Relaxed crystal structures

YB6 (Pm-3m), relaxed in PBEsol:
{"group": "Pm-3m", "cell": {"a": 4.075}, "sites": [["Y", "1a", 0, 0, 0], ["B", "6f", 0.1988, 0.5, 0.5]]}
